Relaxed structures from a DFT study of interstitial F at the (111) twin boundary in MnP-type NiSi

They can include metastable forms and reference structures, such as a clean host or a free molecule. Learned potentials proposed many of the starting structures, and made any amorphous part.

A periodic cell (FNi120Si120), relaxed in r2SCAN with the first 42 atoms held:
241
Lattice="10.3848 6.2326 0 -7.9396 6.2326 0 0 0 25.4229" pbc="T T T"
Ni 0.103 1.314 0
Ni -0.793 5.013 0
Ni 5.316 5.013 0
Ni -1.729 7.547 0
Ni 4.38 7.547 0
Ni 3.484 11.246 0
Si -4.029 7.242 1.133
Si 2.079 7.241 1.133
Si 8.188 7.241 1.133
Ni 2.18 2.553 1.3
Si -0.035 3.245 1.3
Si -2.482 4.264 1.333
Si 3.626 4.264 1.333
Ni 0.349 8.785 1.3
Ni 6.457 8.785 1.3
Si -1.867 9.478 1.3
Si 4.241 9.478 1.3
Si 1.794 10.497 1.333
Ni -4.705 5.041 1.553
Ni 1.403 5.041 1.553
Ni 7.512 5.041 1.553
Si -6.441 6.582 1.653
Si -0.333 6.581 1.653
Si 5.776 6.581 1.653
Si -6.441 6.582 23.769
Si -0.333 6.581 23.769
Si 5.776 6.581 23.769
Ni -4.705 5.041 23.87
Ni 1.403 5.041 23.87
Ni 7.512 5.041 23.87
Ni 2.18 2.553 24.123
Si -0.035 3.245 24.123
Si -2.482 4.264 24.09
Si 3.626 4.264 24.09
Ni 0.349 8.785 24.123
Ni 6.457 8.785 24.123
Si -1.867 9.478 24.123
Si 4.241 9.478 24.123
Si 1.794 10.497 24.09
Si -4.029 7.242 24.29
Si 2.079 7.241 24.29
Si 8.188 7.241 24.29
Ni -2.552 6.247 2.482
Ni 3.557 6.249 2.478
Ni 9.663 6.247 2.479
Ni -1.698 2.527 2.753
Ni -3.525 8.759 2.755
Ni 2.581 8.757 2.753
Si 2.139 2.173 3.495
Si 0.308 8.407 3.499
Si 6.418 8.407 3.501
Ni 0.429 3.696 3.657
Ni -1.402 9.928 3.669
Ni 4.706 9.924 3.662
Si -4.287 5.477 3.802
Si 1.823 5.48 3.802
Si 7.93 5.481 3.805
Si -1.822 4.498 3.884
Si 4.288 4.502 3.877
Si 2.453 10.728 3.874
Ni -6.52 6.238 3.986
Ni -0.411 6.241 3.998
Ni 5.7 6.242 3.998
Si -0.301 1.537 4.235
Si -2.129 7.769 4.243
Si 3.975 7.764 4.238
Ni -4.383 7.479 4.975
Ni 1.72 7.475 4.983
Ni 7.83 7.479 4.984
Ni -3.54 3.74 5.238
Ni 2.572 3.739 5.222
Ni 0.741 9.97 5.231
Si 0.306 3.441 5.936
Si 4.587 9.651 5.942
Si -1.511 9.667 5.954
Ni 2.881 11.189 6.148
Ni -1.398 4.966 6.168
Ni 4.72 4.966 6.16
Si -6.115 6.724 6.277
Si 0.002 6.724 6.311
Si 6.113 6.729 6.312
Si -3.645 5.735 6.379
Si 2.459 5.722 6.384
Si 8.571 5.729 6.385
Ni -0.427 1.266 6.515
Ni -2.251 7.497 6.53
Ni 3.853 7.485 6.522
Si -2.134 2.794 6.745
Si 3.986 2.802 6.719
Si 2.15 9.022 6.736
Ni 1.72 2.493 7.422
Ni -0.103 8.715 7.454
Ni 5.992 8.717 7.464
Ni -5.365 4.966 7.684
Ni 0.739 4.975 7.709
Ni 6.855 4.98 7.716
Si 4.597 4.683 8.449
Si 2.758 10.914 8.431
Si -1.522 4.704 8.452
Ni -3.239 6.223 8.7
Ni 2.866 6.203 8.697
Ni 8.985 6.217 8.699
Si -0.001 1.75 8.787
Si -5.487 6.981 8.78
Si 4.287 7.92 8.803
Si -1.811 7.966 8.819
Si 0.639 6.971 8.894
Si 6.755 6.977 8.895
Ni -2.246 2.535 9.027
Ni 3.883 2.525 8.976
Ni 2.035 8.755 9.017
Si 2.158 4.033 9.19
Si -3.953 4.057 9.195
Si 0.326 10.277 9.199
Ni -0.135 3.725 9.932
Ni 4.165 9.893 9.887
Ni 5.994 3.705 9.955
Ni -7.202 6.218 10.162
Ni -1.096 6.222 10.23
Ni 5.022 6.194 10.217
Ni -5.022 7.447 10.907
Si -3.319 5.863 11.045
Si 2.802 5.866 11.052
Si 8.922 5.888 11.051
Ni 1.076 7.419 11.14
Ni 7.171 7.415 11.151
Si 0.619 1.998 11.31
Si -1.79 2.99 11.406
Si 4.335 2.955 11.404
Ni -4.008 3.666 11.403
Ni 2.097 3.682 11.389
Si -1.127 8.216 11.363
Si 4.943 8.175 11.367
Si 2.517 9.205 11.394
Ni 0.315 9.919 11.406
Si -5.804 5.115 11.538
Si 0.384 5.226 11.577
Si 6.506 5.217 11.579
Ni -1.009 1.224 12.712
Ni -1.918 4.91 12.71
Ni 4.186 4.891 12.711
F -5.609 7.112 12.713
Ni -2.747 7.414 12.711
Ni 3.258 7.442 12.711
Ni 2.393 11.138 12.71
Si 0.385 5.225 13.846
Si 6.505 5.216 13.843
Si -5.806 5.113 13.884
Si -1.79 2.991 14.016
Si 4.336 2.955 14.018
Ni -4.009 3.665 14.019
Ni 2.098 3.681 14.035
Si 2.517 9.206 14.028
Ni 0.314 9.918 14.016
Si 0.62 1.997 14.113
Si -1.126 8.214 14.058
Si 4.943 8.174 14.056
Ni 1.077 7.418 14.284
Ni 7.171 7.414 14.272
Si -3.318 5.862 14.376
Si 2.803 5.865 14.371
Si 8.922 5.887 14.371
Ni -5.02 7.447 14.517
Ni -1.096 6.221 15.195
Ni 5.022 6.193 15.206
Ni -7.202 6.218 15.262
Ni -0.134 3.724 15.491
Ni 5.995 3.703 15.468
Ni 4.165 9.892 15.535
Si 2.159 4.033 16.233
Si -3.953 4.056 16.227
Si 0.327 10.277 16.223
Ni -2.246 2.535 16.394
Ni 3.883 2.525 16.444
Ni 2.035 8.755 16.405
Si 0.639 6.971 16.529
Si 6.755 6.977 16.527
Si -0.001 1.75 16.636
Si -5.488 6.981 16.643
Si 4.286 7.92 16.621
Si -1.812 7.965 16.605
Ni -3.241 6.223 16.721
Ni 2.866 6.203 16.726
Ni 8.984 6.217 16.723
Si -1.522 4.703 16.97
Si 4.598 4.682 16.973
Si 2.758 10.913 16.992
Ni -5.365 4.966 17.739
Ni 0.739 4.976 17.714
Ni 6.856 4.98 17.707
Ni 1.72 2.493 18.001
Ni -0.103 8.714 17.969
Ni 5.992 8.717 17.959
Si -2.133 2.793 18.677
Si 3.986 2.802 18.702
Si 2.15 9.021 18.687
Ni -0.427 1.266 18.908
Ni -2.251 7.497 18.893
Ni 3.853 7.485 18.901
Si -3.644 5.735 19.043
Si 2.459 5.722 19.039
Si 8.572 5.729 19.037
Si -6.115 6.723 19.146
Si 0.002 6.724 19.113
Si 6.113 6.729 19.111
Ni -1.397 4.966 19.254
Ni 4.72 4.966 19.262
Ni 2.882 11.189 19.274
Si 0.306 3.44 19.488
Si -1.511 9.667 19.47
Si 4.587 9.651 19.481
Ni -3.54 3.74 20.184
Ni 2.572 3.739 20.2
Ni 0.741 9.97 20.192
Ni -4.383 7.478 20.447
Ni 1.72 7.475 20.439
Ni 7.829 7.478 20.438
Si -0.301 1.537 21.188
Si -2.129 7.769 21.18
Si 3.975 7.765 21.185
Ni -6.519 6.238 21.437
Ni -0.41 6.241 21.425
Ni 5.7 6.242 21.424
Si -1.822 4.498 21.538
Si 4.289 4.502 21.545
Si 2.454 10.728 21.548
Si -4.286 5.476 21.62
Si 1.823 5.48 21.621
Si 7.93 5.48 21.618
Ni 0.429 3.695 21.767
Ni -1.401 9.928 21.755
Ni 4.706 9.924 21.762
Si 2.139 2.174 21.928
Si 0.308 8.407 21.924
Si 6.418 8.407 21.922
Ni -1.698 2.527 22.67
Ni -3.526 8.76 22.668
Ni 2.581 8.757 22.67
Ni -2.552 6.247 22.941
Ni 3.558 6.248 22.944
Ni 9.663 6.247 22.942

A periodic cell (FNi120Si120), relaxed in r2SCAN with the first 42 atoms held:
241
Lattice="10.3848 6.2326 0 -7.9396 6.2326 0 0 0 25.4229" pbc="T T T"
Ni 0.103 1.314 0
Ni -0.793 5.013 0
Ni 5.316 5.013 0
Ni -1.729 7.547 0
Ni 4.38 7.547 0
Ni 3.484 11.246 0
Si -4.029 7.242 1.133
Si 2.079 7.241 1.133
Si 8.188 7.241 1.133
Ni 2.18 2.553 1.3
Si -0.035 3.245 1.3
Si -2.482 4.264 1.333
Si 3.626 4.264 1.333
Ni 0.349 8.785 1.3
Ni 6.457 8.785 1.3
Si -1.867 9.478 1.3
Si 4.241 9.478 1.3
Si 1.794 10.497 1.333
Ni -4.705 5.041 1.553
Ni 1.403 5.041 1.553
Ni 7.512 5.041 1.553
Si -6.441 6.582 1.653
Si -0.333 6.581 1.653
Si 5.776 6.581 1.653
Si -6.441 6.582 23.769
Si -0.333 6.581 23.769
Si 5.776 6.581 23.769
Ni -4.705 5.041 23.87
Ni 1.403 5.041 23.87
Ni 7.512 5.041 23.87
Ni 2.18 2.553 24.123
Si -0.035 3.245 24.123
Si -2.482 4.264 24.09
Si 3.626 4.264 24.09
Ni 0.349 8.785 24.123
Ni 6.457 8.785 24.123
Si -1.867 9.478 24.123
Si 4.241 9.478 24.123
Si 1.794 10.497 24.09
Si -4.029 7.242 24.29
Si 2.079 7.241 24.29
Si 8.188 7.241 24.29
Ni -2.548 6.245 2.48
Ni 3.561 6.247 2.475
Ni 9.668 6.247 2.477
Ni -1.69 2.524 2.754
Ni -3.518 8.755 2.755
Ni 2.588 8.753 2.753
Si 2.155 2.164 3.496
Si 0.321 8.396 3.497
Si 6.432 8.401 3.501
Ni 0.443 3.688 3.656
Ni -1.387 9.921 3.66
Ni 4.72 9.919 3.658
Si -4.271 5.467 3.804
Si 1.836 5.469 3.8
Si 7.943 5.472 3.803
Si -1.808 4.494 3.884
Si 4.302 4.498 3.869
Si 2.467 10.727 3.865
Ni -6.503 6.232 3.985
Ni -0.396 6.233 3.998
Ni 5.713 6.234 3.992
Si -0.284 1.533 4.23
Si -2.114 7.764 4.236
Si 3.99 7.759 4.233
Ni -4.361 7.467 4.973
Ni 1.737 7.461 4.978
Ni 7.85 7.471 4.981
Ni -3.518 3.732 5.24
Ni 2.595 3.728 5.217
Ni 0.764 9.957 5.221
Si 0.338 3.431 5.937
Si 4.614 9.635 5.937
Si -1.488 9.657 5.945
Ni 4.742 4.956 6.145
Ni 2.91 11.172 6.134
Ni -1.37 4.951 6.171
Si -6.082 6.707 6.282
Si 0.024 6.709 6.312
Si 6.139 6.709 6.303
Si -3.614 5.724 6.392
Si 2.481 5.708 6.38
Si 8.598 5.714 6.376
Ni -0.399 1.25 6.506
Ni -2.226 7.487 6.524
Ni 3.878 7.472 6.513
Si -2.103 2.784 6.741
Si 4.013 2.792 6.717
Si 2.174 9.003 6.724
Ni 1.756 2.485 7.423
Ni -0.074 8.707 7.444
Ni 6.03 8.699 7.446
Ni -5.332 4.942 7.684
Ni 0.769 4.957 7.723
Ni 6.889 4.964 7.705
Si 4.628 4.668 8.43
Si 2.782 10.869 8.402
Si -1.487 4.666 8.465
Ni -3.204 6.188 8.724
Ni 2.908 6.194 8.678
Ni 9.006 6.192 8.689
Si 0.063 1.71 8.756
Si -5.444 6.968 8.78
Si -1.782 7.944 8.803
Si 4.322 7.932 8.796
Si 0.688 6.965 8.876
Si 6.786 6.962 8.877
Ni -2.202 2.503 9.02
Ni 3.916 2.529 8.983
Ni 2.072 8.735 9.014
Si -3.929 4.006 9.195
Si 2.188 4.024 9.222
Si 0.366 10.26 9.199
Ni 6.056 3.7 9.909
Ni 4.178 9.89 9.926
Ni -0.088 3.66 9.977
Ni -7.162 6.123 10.096
Ni -1.034 6.205 10.179
Ni 5.053 6.187 10.182
Ni -4.705 7.21 10.87
Si 2.842 5.981 11.023
Si -3.157 5.736 11.081
Si 8.931 5.866 11.064
Ni 7.184 7.395 11.139
Si 0.285 1.759 11.205
Ni 1.065 7.437 11.154
Si 4.408 2.993 11.332
Ni -4.004 3.609 11.401
Si 4.937 8.144 11.369
Si -1.143 8.19 11.373
Si 2.518 9.235 11.404
Ni 0.309 9.91 11.415
Si -1.812 3.037 11.473
Ni 2.211 3.933 11.452
Si -5.682 5.2 11.534
Si 0.359 5.236 11.597
Si 6.5 5.201 11.571
F 1.774 1.991 11.943
Ni 4.204 4.921 12.727
Ni -2.864 7.447 12.695
Ni 3.238 7.466 12.732
Ni 2.36 11.166 12.735
Ni -1.12 1.218 12.79
Ni -1.894 4.923 12.83
Si 6.463 5.226 13.84
Si -5.766 5.252 13.824
Si 0.374 5.204 13.869
Si 4.273 2.965 13.988
Ni -4.035 3.701 14.021
Si -1.2 8.193 14.048
Si 4.922 8.22 14.05
Si 2.465 9.226 14.015
Ni 0.247 9.902 14.019
Si -1.825 2.991 14.08
Ni 2.077 3.676 14.136
Si 0.571 1.975 14.205
Ni 1.034 7.417 14.266
Ni 7.124 7.419 14.304
Si -3.359 5.908 14.376
Si 2.773 5.872 14.38
Si 8.869 5.859 14.396
Ni -5.09 7.423 14.375
Ni -7.231 6.202 15.248
Ni -1.118 6.216 15.213
Ni 4.985 6.229 15.195
Ni -0.163 3.733 15.543
Ni 5.943 3.706 15.457
Ni 4.125 9.955 15.467
Si -3.992 4.067 16.226
Si 0.28 10.282 16.222
Si 2.128 4.082 16.291
Ni -2.286 2.546 16.422
Ni 3.832 2.558 16.409
Ni 2.002 8.772 16.386
Si 0.613 6.985 16.527
Si 6.714 6.986 16.542
Si -5.506 6.998 16.579
Si -1.857 7.976 16.598
Si 4.257 7.985 16.604
Si -0.039 1.739 16.654
Ni -3.279 6.24 16.718
Ni 2.851 6.246 16.735
Ni 8.941 6.216 16.737
Si -1.566 4.72 16.998
Si 4.574 4.712 16.967
Si 2.728 10.919 16.98
Ni -5.4 4.989 17.721
Ni 0.702 5.001 17.742
Ni 6.821 4.988 17.716
Ni 1.69 2.5 17.997
Ni -0.141 8.726 17.959
Ni 5.971 8.73 17.967
Si -2.154 2.808 18.696
Si 3.956 2.811 18.683
Si 2.121 9.029 18.675
Ni -0.452 1.271 18.913
Ni -2.281 7.509 18.889
Ni 3.836 7.509 18.895
Si -3.671 5.741 19.034
Si 2.441 5.745 19.043
Si 8.545 5.732 19.043
Si -6.136 6.733 19.131
Si -0.025 6.748 19.124
Si 6.089 6.741 19.118
Ni -1.42 4.98 19.273
Ni 4.697 4.977 19.259
Ni 2.858 11.199 19.264
Si 0.283 3.448 19.494
Si -1.54 9.675 19.471
Si 4.567 9.673 19.477
Ni -3.56 3.752 20.193
Ni 2.553 3.752 20.194
Ni 0.721 9.975 20.189
Ni -4.404 7.487 20.438
Ni 1.707 7.489 20.443
Ni 7.813 7.484 20.443
Si -0.312 1.54 21.191
Si -2.145 7.772 21.176
Si 3.965 7.773 21.18
Ni -6.531 6.244 21.432
Ni -0.423 6.248 21.429
Ni 5.688 6.247 21.427
Si -1.834 4.502 21.545
Si 4.276 4.503 21.54
Si 2.442 10.73 21.541
Si -4.3 5.49 21.621
Si 1.811 5.49 21.622
Si 7.918 5.484 21.621
Ni 0.42 3.701 21.769
Ni -1.415 9.932 21.755
Ni 4.694 9.933 21.76
Si 2.129 2.181 21.925
Si 0.296 8.413 21.926
Si 6.404 8.414 21.926
Ni -1.704 2.53 22.673
Ni -3.534 8.762 22.668
Ni 2.575 8.761 22.671
Ni 3.553 6.249 22.942
Ni 9.659 6.247 22.941
Ni -2.557 6.25 22.941

A periodic cell (FNi120Si120), relaxed in r2SCAN with the first 42 atoms held:
241
Lattice="10.3848 6.2326 0 -7.9396 6.2326 0 0 0 25.4229" pbc="T T T"
Ni 0.103 1.314 0
Ni -0.793 5.013 0
Ni 5.316 5.013 0
Ni -1.729 7.547 0
Ni 4.38 7.547 0
Ni 3.484 11.246 0
Si -4.029 7.242 1.133
Si 2.079 7.241 1.133
Si 8.188 7.241 1.133
Ni 2.18 2.553 1.3
Si -0.035 3.245 1.3
Si -2.482 4.264 1.333
Si 3.626 4.264 1.333
Ni 0.349 8.785 1.3
Ni 6.457 8.785 1.3
Si -1.867 9.478 1.3
Si 4.241 9.478 1.3
Si 1.794 10.497 1.333
Ni -4.705 5.041 1.553
Ni 1.403 5.041 1.553
Ni 7.512 5.041 1.553
Si -6.441 6.582 1.653
Si -0.333 6.581 1.653
Si 5.776 6.581 1.653
Si -6.441 6.582 23.769
Si -0.333 6.581 23.769
Si 5.776 6.581 23.769
Ni -4.705 5.041 23.87
Ni 1.403 5.041 23.87
Ni 7.512 5.041 23.87
Ni 2.18 2.553 24.123
Si -0.035 3.245 24.123
Si -2.482 4.264 24.09
Si 3.626 4.264 24.09
Ni 0.349 8.785 24.123
Ni 6.457 8.785 24.123
Si -1.867 9.478 24.123
Si 4.241 9.478 24.123
Si 1.794 10.497 24.09
Si -4.029 7.242 24.29
Si 2.079 7.241 24.29
Si 8.188 7.241 24.29
Ni -2.55 6.248 2.479
Ni 3.56 6.247 2.467
Ni 9.662 6.242 2.485
Ni 2.578 8.761 2.744
Ni -1.694 2.523 2.755
Ni -3.525 8.754 2.757
Si 2.142 2.155 3.494
Si 0.305 8.408 3.496
Si 6.423 8.403 3.495
Ni 4.712 9.931 3.645
Ni 0.435 3.685 3.655
Ni -1.405 9.923 3.676
Si -4.277 5.474 3.805
Si 1.823 5.472 3.784
Si 7.932 5.468 3.808
Si -1.811 4.499 3.875
Si 4.29 4.498 3.862
Si 2.454 10.721 3.887
Ni -6.515 6.227 3.996
Ni -0.405 6.241 3.994
Ni 5.702 6.24 3.99
Si -0.294 1.528 4.237
Si -2.131 7.759 4.246
Si 3.984 7.777 4.201
Ni -4.387 7.463 4.99
Ni 1.725 7.474 4.965
Ni 7.837 7.468 4.981
Ni -3.521 3.733 5.218
Ni 2.584 3.714 5.207
Ni 0.744 9.956 5.242
Si 0.325 3.423 5.938
Si 4.599 9.667 5.928
Si -1.507 9.645 5.964
Ni 4.725 4.943 6.128
Ni -1.38 4.963 6.157
Ni 2.88 11.171 6.177
Si 2.456 5.713 6.302
Si -6.102 6.688 6.305
Si 0.007 6.735 6.31
Si 6.117 6.71 6.3
Si -3.64 5.71 6.393
Si 8.572 5.716 6.386
Ni -0.414 1.246 6.517
Ni -2.249 7.479 6.532
Ni 3.875 7.497 6.453
Si -2.102 2.798 6.722
Si 3.984 2.775 6.744
Si 2.15 8.992 6.745
Ni 1.731 2.447 7.424
Ni 6.032 8.731 7.408
Ni -0.109 8.707 7.482
Ni -5.364 4.957 7.72
Ni 0.719 4.977 7.689
Ni 6.864 4.965 7.719
Si -1.515 4.698 8.445
Si 4.584 4.66 8.39
Ni 2.818 6.191 8.434
Si 2.769 10.861 8.462
Ni -3.245 6.197 8.707
Ni 9.009 6.179 8.693
Si 4.305 7.947 8.723
Si 0.029 1.694 8.794
Si 6.845 7.009 8.818
Si -1.84 7.958 8.818
Si -5.461 6.96 8.901
Ni -2.211 2.536 9.01
Si 0.631 6.96 8.957
Ni 2.04 8.711 9.042
Ni 3.851 2.533 9.05
Si 2.095 3.97 9.143
Si -3.958 4.02 9.21
Si 0.326 10.252 9.23
Ni -0.146 3.657 9.927
Ni 5.967 3.699 9.95
Ni 5.234 6.231 10.003
Ni 4.149 9.88 9.962
Ni -7.205 6.162 10.193
Ni -1.141 6.218 10.223
F 3.289 5.967 10.471
Si -3.355 5.866 11.061
Si 8.879 5.867 11.056
Ni -5.078 7.4 11.168
Ni 7.165 7.411 11.175
Ni 0.947 7.406 11.348
Si 0.6 1.872 11.351
Si -1.813 2.97 11.408
Ni 2.019 3.568 11.399
Ni -4.024 3.656 11.418
Si 4.946 8.133 11.387
Si -1.233 8.215 11.37
Si 2.468 9.17 11.428
Ni 0.249 9.912 11.447
Si 4.293 3.04 11.473
Si 0.21 5.115 11.586
Si -5.753 5.187 11.58
Si 6.418 5.204 11.594
Si 2.472 5.704 11.906
Ni -1.059 1.214 12.726
Ni -1.935 4.904 12.723
Ni -2.891 7.444 12.719
Ni 2.344 11.149 12.694
Ni 3.26 7.524 12.864
Ni 4.254 4.862 13.077
Si -5.749 5.204 13.852
Si 0.324 5.237 13.876
Si 6.513 5.257 13.867
Si 0.657 1.977 14.031
Si -1.778 2.985 14.036
Ni -3.986 3.695 14.032
Ni 2.078 3.721 14.017
Si -1.177 8.196 14.042
Ni 0.266 9.918 14.032
Si 4.297 2.877 14.111
Si 4.971 8.225 14.117
Si 2.492 9.292 14.079
Ni -5.089 7.398 14.298
Ni 1.047 7.446 14.275
Ni 7.172 7.433 14.299
Si -3.32 5.89 14.39
Si 8.906 5.881 14.378
Si 2.782 5.926 14.518
Ni -7.206 6.227 15.215
Ni -1.094 6.234 15.245
Ni 5.026 6.223 15.262
Ni -0.113 3.708 15.495
Ni 5.964 3.712 15.469
Ni 4.171 9.96 15.527
Si 2.156 4.046 16.243
Si -3.946 4.063 16.243
Si 0.311 10.289 16.231
Ni -2.237 2.541 16.406
Ni 3.868 2.513 16.443
Ni 2.031 8.781 16.415
Si 0.009 1.736 16.616
Si -5.476 6.973 16.555
Si 0.645 6.997 16.552
Si 6.754 6.999 16.558
Si -1.823 7.981 16.618
Si 4.288 7.977 16.647
Ni -3.234 6.226 16.739
Ni 8.982 6.225 16.725
Ni 2.875 6.228 16.795
Si -1.512 4.698 16.982
Si 4.587 4.682 16.997
Si 2.762 10.944 16.991
Ni -5.363 4.985 17.735
Ni 0.74 4.993 17.725
Ni 6.843 4.99 17.712
Ni 1.719 2.491 17.977
Ni -0.11 8.734 17.975
Ni 6.006 8.733 17.99
Si -2.12 2.804 18.689
Si 3.977 2.8 18.714
Si 2.149 9.036 18.695
Ni -0.421 1.267 18.9
Ni -2.255 7.506 18.9
Ni 3.855 7.503 18.917
Si -3.643 5.74 19.05
Si 8.568 5.735 19.038
Si 2.455 5.736 19.07
Si -6.104 6.734 19.127
Si 0 6.742 19.124
Si 6.108 6.734 19.121
Ni -1.389 4.974 19.265
Ni 4.714 4.971 19.274
Ni 2.883 11.205 19.271
Si 0.314 3.44 19.479
Si -1.516 9.677 19.479
Si 4.588 9.672 19.489
Ni -3.535 3.746 20.193
Ni 2.567 3.743 20.204
Ni 0.74 9.979 20.196
Ni 7.83 7.484 20.439
Ni -4.383 7.482 20.454
Ni 1.723 7.486 20.452
Si -0.3 1.537 21.185
Si -2.13 7.774 21.186
Si 3.979 7.774 21.195
Ni -6.517 6.244 21.432
Ni -0.411 6.246 21.429
Ni 5.699 6.245 21.43
Si -1.82 4.502 21.544
Si 4.287 4.502 21.55
Si 2.456 10.734 21.547
Si -4.284 5.481 21.623
Si 1.819 5.485 21.629
Si 7.931 5.486 21.621
Ni 0.428 3.697 21.763
Ni -1.402 9.933 21.762
Ni 4.707 9.932 21.769
Si 2.137 2.176 21.929
Si 0.306 8.412 21.927
Si 6.418 8.411 21.925
Ni -1.696 2.528 22.67
Ni -3.526 8.761 22.673
Ni 2.579 8.762 22.673
Ni -2.551 6.249 22.945
Ni 3.558 6.25 22.948
Ni 9.666 6.25 22.945
